Relaxed structures from a DFT study of RhCl(PF3)2 adsorbed on Rh(111) precovered with 6.4 CH3 per nm²

They can include metastable forms and reference structures, such as a clean host or a free molecule. Learned potentials proposed many of the starting structures, and made any amorphous part.

A slab (C10ClF6H30P2Rh101), relaxed in rev-vdW-DF2 with the first 50 atoms held:
150
Lattice="13.4753 0 0 -6.7377 11.67 0 0 0 25" pbc="T T F"
Rh 0 1.556 6
Rh 2.695 1.556 6
Rh 5.39 1.556 6
Rh 8.085 1.556 6
Rh 10.78 1.556 6
Rh -1.347 3.89 6
Rh 1.348 3.89 6
Rh 4.043 3.89 6
Rh 6.738 3.89 6
Rh 9.433 3.89 6
Rh -2.695 6.224 6
Rh 0 6.224 6
Rh 2.695 6.224 6
Rh 5.39 6.224 6
Rh 8.085 6.224 6
Rh -4.043 8.558 6
Rh -1.347 8.558 6
Rh 1.348 8.558 6
Rh 4.043 8.558 6
Rh 6.738 8.558 6
Rh -5.39 10.892 6
Rh -2.695 10.892 6
Rh 0 10.892 6
Rh 2.695 10.892 6
Rh 5.39 10.892 6
Rh 1.348 0.778 8.2
Rh 4.043 0.778 8.2
Rh 6.738 0.778 8.2
Rh 9.433 0.778 8.2
Rh 12.128 0.778 8.2
Rh 0 3.112 8.2
Rh 2.695 3.112 8.2
Rh 5.39 3.112 8.2
Rh 8.085 3.112 8.2
Rh 10.78 3.112 8.2
Rh -1.347 5.446 8.2
Rh 1.348 5.446 8.2
Rh 4.043 5.446 8.2
Rh 6.738 5.446 8.2
Rh 9.433 5.446 8.2
Rh -2.695 7.78 8.2
Rh 0 7.78 8.2
Rh 2.695 7.78 8.2
Rh 5.39 7.78 8.2
Rh 8.085 7.78 8.2
Rh -4.043 10.114 8.2
Rh -1.347 10.114 8.2
Rh 1.348 10.114 8.2
Rh 4.043 10.114 8.2
Rh 6.738 10.114 8.2
Rh -5.388 9.331 10.341
Rh 2.684 0.007 10.36
Rh 5.39 0.001 10.352
Rh 8.086 0.007 10.352
Rh 10.787 0.002 10.376
Rh 1.345 2.333 10.353
Rh 4.048 2.343 10.385
Rh 6.727 2.344 10.381
Rh 9.436 2.331 10.358
Rh 12.121 2.326 10.37
Rh -2.683 4.674 10.379
Rh 0 4.678 10.371
Rh 2.7 4.673 10.398
Rh 5.384 4.668 10.403
Rh 8.076 4.664 10.356
Rh -4.032 6.998 10.376
Rh -1.345 7.01 10.418
Rh 1.339 6.996 10.384
Rh 4.051 6.992 10.374
Rh 6.725 6.995 10.377
Rh -2.684 9.325 10.369
Rh -0.004 9.32 10.387
Rh 2.698 9.332 10.352
Rh 5.389 9.339 10.38
Rh 6.728 11.667 10.39
Rh 2.703 1.539 12.511
Rh 8.068 1.541 12.508
Rh -1.354 3.884 12.541
Rh 1.347 3.885 12.529
Rh 9.432 3.89 12.484
Rh 2.702 6.217 12.541
Rh 8.079 6.22 12.495
Rh 4.041 8.562 12.534
Rh 6.743 8.569 12.536
Rh -2.703 10.914 12.506
Rh 0.015 10.896 12.533
Rh 2.68 10.921 12.505
Rh -0.005 1.531 12.551
Rh 5.384 1.546 12.596
Rh 10.737 1.562 12.639
Rh 4.022 3.872 12.639
Rh 6.755 3.874 12.61
Rh -2.727 6.204 12.633
Rh -4.053 8.57 12.551
Rh -1.355 8.555 12.604
Rh 1.346 8.581 12.556
Rh -5.389 10.888 12.56
Rh 5.357 10.891 12.639
Rh 0.002 6.213 12.667
Rh 5.425 6.237 12.658
C 0.017 3.011 14.2
C 2.725 7.964 14.227
C -5.256 9.331 14.245
H 0.035 1.963 14.606
H -0.888 3.493 14.636
H 0.895 3.521 14.649
C 7.335 3.61 14.602
H 1.805 8.472 14.621
H -5.324 10.379 14.636
C 10.424 1.855 14.682
C 3.651 3.772 14.695
C -3.257 6.048 14.654
C 0.147 6.11 14.75
C 5.757 6.484 14.709
H 2.741 6.942 14.662
H 3.573 8.525 14.68
H 7.357 8.777 14.672
H -4.331 8.898 14.7
C 5.247 10.722 14.721
Rh -1.379 11.464 14.67
H 7.658 2.583 14.815
H 10.118 2.883 14.929
H 2.901 3.011 14.94
H 8.132 4.305 14.901
H 9.157 6.275 14.857
Cl -1.479 9.01 14.932
H 9.649 1.161 15.03
H 10.443 5.04 15.034
H 1.062 5.58 15.049
H 6.814 6.334 14.978
H 5.444 7.484 15.04
H 5.526 9.711 15.049
H 3.305 4.747 15.066
H -0.729 5.583 15.146
H 0.164 7.13 15.146
H 4.23 10.948 15.064
H 11.371 1.623 15.185
H 4.598 3.497 15.174
H 6.429 3.824 15.183
H 5.149 5.723 15.213
H -2.635 6.794 15.166
H 5.955 11.445 15.154
F 2.313 0.845 15.658
F 1.63 10.877 15.873
P 3.784 0.363 16.067
P 0.234 11.594 16.148
F 7.545 1.26 16.78
F 4.055 1.498 17.141
F -3.432 10.909 17.079
F -0.07 10.859 17.52

A slab (C10ClF6H30P2Rh101), relaxed in rev-vdW-DF2 with the first 50 atoms held:
150
Lattice="13.4753 0 0 -6.7377 11.67 0 0 0 25" pbc="T T F"
Rh 0 1.556 6
Rh 2.695 1.556 6
Rh 5.39 1.556 6
Rh 8.085 1.556 6
Rh 10.78 1.556 6
Rh -1.347 3.89 6
Rh 1.348 3.89 6
Rh 4.043 3.89 6
Rh 6.738 3.89 6
Rh 9.433 3.89 6
Rh -2.695 6.224 6
Rh 0 6.224 6
Rh 2.695 6.224 6
Rh 5.39 6.224 6
Rh 8.085 6.224 6
Rh -4.043 8.558 6
Rh -1.347 8.558 6
Rh 1.348 8.558 6
Rh 4.043 8.558 6
Rh 6.738 8.558 6
Rh -5.39 10.892 6
Rh -2.695 10.892 6
Rh 0 10.892 6
Rh 2.695 10.892 6
Rh 5.39 10.892 6
Rh 1.348 0.778 8.2
Rh 4.043 0.778 8.2
Rh 6.738 0.778 8.2
Rh 9.433 0.778 8.2
Rh 12.128 0.778 8.2
Rh 0 3.112 8.2
Rh 2.695 3.112 8.2
Rh 5.39 3.112 8.2
Rh 8.085 3.112 8.2
Rh 10.78 3.112 8.2
Rh -1.347 5.446 8.2
Rh 1.348 5.446 8.2
Rh 4.043 5.446 8.2
Rh 6.738 5.446 8.2
Rh 9.433 5.446 8.2
Rh -2.695 7.78 8.2
Rh 0 7.78 8.2
Rh 2.695 7.78 8.2
Rh 5.39 7.78 8.2
Rh 8.085 7.78 8.2
Rh -4.043 10.114 8.2
Rh -1.347 10.114 8.2
Rh 1.348 10.114 8.2
Rh 4.043 10.114 8.2
Rh 6.738 10.114 8.2
Rh 8.097 0.006 10.349
Rh -0.002 4.665 10.344
Rh 8.081 4.667 10.343
Rh 2.702 9.335 10.338
Rh 0.002 0.01 10.369
Rh 10.787 0.007 10.377
Rh 1.348 2.338 10.38
Rh 4.048 2.335 10.387
Rh 6.728 2.333 10.378
Rh 9.44 2.33 10.37
Rh 12.127 2.331 10.383
Rh -2.698 4.674 10.373
Rh 2.711 4.662 10.362
Rh 5.39 4.672 10.398
Rh -4.04 7.004 10.402
Rh -1.353 7.011 10.4
Rh 1.347 7.002 10.358
Rh 4.051 6.992 10.383
Rh 6.742 7.002 10.392
Rh -5.376 9.325 10.374
Rh -2.688 9.318 10.4
Rh -0.006 9.328 10.372
Rh 5.397 9.336 10.354
Rh -4.049 11.666 10.37
Rh -1.355 11.662 10.355
Rh 2.696 1.545 12.513
Rh 8.079 1.534 12.504
Rh -1.375 3.876 12.504
Rh 1.351 3.895 12.524
Rh 9.411 3.881 12.545
Rh 0.013 6.232 12.527
Rh 2.712 6.21 12.535
Rh 1.365 8.588 12.538
Rh 4.024 8.556 12.547
Rh 6.731 8.561 12.529
Rh -5.38 10.901 12.543
Rh 0.009 10.912 12.505
Rh 5.396 10.923 12.532
Rh 5.386 1.526 12.6
Rh 0.016 1.601 12.641
Rh 10.768 1.559 12.628
Rh 4.055 3.852 12.638
Rh 6.723 3.866 12.567
Rh -2.664 6.199 12.63
Rh 8.078 6.202 12.55
Rh -1.328 8.557 12.608
Rh -2.715 10.885 12.559
Rh 2.693 10.896 12.551
Rh 5.377 6.253 12.654
Rh -4.047 8.532 12.664
C 8.062 4.545 14.217
C 1.322 5.52 14.209
C 2.766 9.348 14.221
C 6.615 10.165 14.203
H 7.159 4.016 14.623
C -2.279 5.672 14.625
H 2.23 6.039 14.611
H 0.455 6.068 14.647
H 6.623 9.141 14.635
H 2.753 10.397 14.614
H -5.988 10.705 14.632
H 5.707 10.67 14.625
C 10.504 1.624 14.691
C 0.199 1.944 14.692
C 3.958 3.54 14.698
H 8.933 4.006 14.66
H 1.323 4.502 14.658
H 8.05 5.569 14.656
C 5.39 6.464 14.734
C -4.23 8.372 14.739
H 1.879 8.846 14.674
H 3.675 8.871 14.666
Rh -1.294 11.445 14.699
H -1.806 4.681 14.778
H 9.44 1.699 14.94
H 3.216 2.765 14.938
Cl -0.905 8.957 14.924
H 1.251 2.026 14.992
H -0.336 2.858 14.989
H 8.422 7.697 15.019
H 10.916 0.709 15.14
H 11.034 2.499 15.091
H 4.936 3.215 15.077
H -3.248 5.672 15.14
H -1.632 6.444 15.062
H 4.397 6.767 15.098
H 6.13 7.209 15.059
H -3.286 8.005 15.148
H -4.438 9.374 15.129
H -0.257 1.082 15.197
H 3.664 4.486 15.169
H 5.646 5.491 15.17
F 2.299 0.038 15.871
P 6.929 0.512 16.106
F 7.389 2.036 16.116
P 3.86 0.041 16.178
F 1.632 11.525 16.247
F 3.849 1.331 17.101
F -2.929 10.634 17.339
F 6.575 0.437 17.653

A slab (C10ClF6H30P2Rh101), relaxed in rev-vdW-DF2 with the first 50 atoms held:
150
Lattice="13.4753 0 0 -6.7377 11.67 0 0 0 25" pbc="T T F"
Rh 0 1.556 6
Rh 2.695 1.556 6
Rh 5.39 1.556 6
Rh 8.085 1.556 6
Rh 10.78 1.556 6
Rh -1.347 3.89 6
Rh 1.348 3.89 6
Rh 4.043 3.89 6
Rh 6.738 3.89 6
Rh 9.433 3.89 6
Rh -2.695 6.224 6
Rh 0 6.224 6
Rh 2.695 6.224 6
Rh 5.39 6.224 6
Rh 8.085 6.224 6
Rh -4.043 8.558 6
Rh -1.347 8.558 6
Rh 1.348 8.558 6
Rh 4.043 8.558 6
Rh 6.738 8.558 6
Rh -5.39 10.892 6
Rh -2.695 10.892 6
Rh 0 10.892 6
Rh 2.695 10.892 6
Rh 5.39 10.892 6
Rh 1.348 0.778 8.2
Rh 4.043 0.778 8.2
Rh 6.738 0.778 8.2
Rh 9.433 0.778 8.2
Rh 12.128 0.778 8.2
Rh 0 3.112 8.2
Rh 2.695 3.112 8.2
Rh 5.39 3.112 8.2
Rh 8.085 3.112 8.2
Rh 10.78 3.112 8.2
Rh -1.347 5.446 8.2
Rh 1.348 5.446 8.2
Rh 4.043 5.446 8.2
Rh 6.738 5.446 8.2
Rh 9.433 5.446 8.2
Rh -2.695 7.78 8.2
Rh 0 7.78 8.2
Rh 2.695 7.78 8.2
Rh 5.39 7.78 8.2
Rh 8.085 7.78 8.2
Rh -4.043 10.114 8.2
Rh -1.347 10.114 8.2
Rh 1.348 10.114 8.2
Rh 4.043 10.114 8.2
Rh 6.738 10.114 8.2
Rh 2.697 0 10.346
Rh 1.346 2.334 10.348
Rh 8.088 4.668 10.343
Rh 2.696 9.338 10.338
Rh 8.098 0.009 10.359
Rh 10.788 0.005 10.392
Rh 13.47 0 10.374
Rh 4.049 2.343 10.376
Rh 6.733 2.339 10.374
Rh 9.441 2.334 10.377
Rh 12.118 2.331 10.372
Rh -2.683 4.676 10.397
Rh -0.002 4.68 10.366
Rh 2.698 4.667 10.367
Rh 5.388 4.67 10.394
Rh -4.032 7 10.402
Rh -1.354 7.017 10.418
Rh 1.335 7.001 10.375
Rh 4.046 6.994 10.379
Rh 6.74 6.995 10.377
Rh -5.379 9.322 10.36
Rh -2.689 9.317 10.39
Rh -0.01 9.331 10.375
Rh 5.392 9.342 10.369
Rh -1.347 11.666 10.35
Rh 0.006 1.541 12.546
Rh 2.711 1.536 12.501
Rh 8.081 1.545 12.509
Rh -1.354 3.889 12.54
Rh 1.356 3.867 12.517
Rh 9.418 3.887 12.55
Rh 2.697 6.211 12.508
Rh 1.358 8.591 12.539
Rh 4.029 8.567 12.542
Rh 6.727 8.557 12.493
Rh -5.379 10.9 12.497
Rh -2.718 10.898 12.532
Rh -0.001 10.926 12.523
Rh 5.384 1.562 12.57
Rh 4.03 3.877 12.635
Rh 6.721 3.877 12.564
Rh 0.049 6.241 12.626
Rh 8.081 6.209 12.552
Rh 5.369 6.261 12.648
Rh -4.082 8.571 12.632
Rh -1.342 8.569 12.615
Rh 2.694 10.907 12.558
Rh 5.429 10.897 12.627
Rh 10.759 1.563 12.653
Rh -2.669 6.216 12.656
C 0.12 3.013 14.21
C 8.015 4.629 14.203
C 2.678 9.351 14.205
H 0.131 1.978 14.635
H -0.771 3.523 14.642
H 1.023 3.506 14.636
H 7.116 4.091 14.61
H 7.98 5.656 14.64
C 0.81 6.266 14.584
H 3.575 8.851 14.646
H 2.695 10.403 14.595
C 10.63 1.681 14.73
C 3.835 3.722 14.704
H 8.894 4.118 14.658
C -2.585 6.004 14.737
H 1.912 6.166 14.703
C 5.348 6.573 14.715
C -4.593 8.779 14.651
H 1.78 8.887 14.673
C 5.747 10.623 14.677
Rh -1.386 11.579 14.673
Cl -1.125 9.129 14.935
H 6.034 9.589 14.922
H -5.029 9.76 14.89
H 3.122 2.93 14.964
H -2.444 4.952 15.029
H 0.503 7.214 15.041
H 6.005 7.406 15.007
H 8.179 7.994 14.971
H 6.536 11.3 15.036
H 9.872 0.974 15.085
H 10.353 2.693 15.056
H 4.818 3.468 15.125
H 3.483 4.679 15.111
H 0.341 5.428 15.116
H -3.533 6.373 15.147
H -1.76 6.608 15.125
H 4.326 6.786 15.06
H 11.605 1.414 15.154
H 5.695 5.647 15.191
H -3.631 8.661 15.166
H 4.799 10.864 15.177
F 2.177 0.61 15.537
F 7.578 2.04 15.914
P 3.669 0.289 16.014
P 6.872 0.621 16.06
F 1.455 11.436 16.306
F -3.454 10.802 17.027
F 3.757 1.459 17.078
F 6.491 0.781 17.591
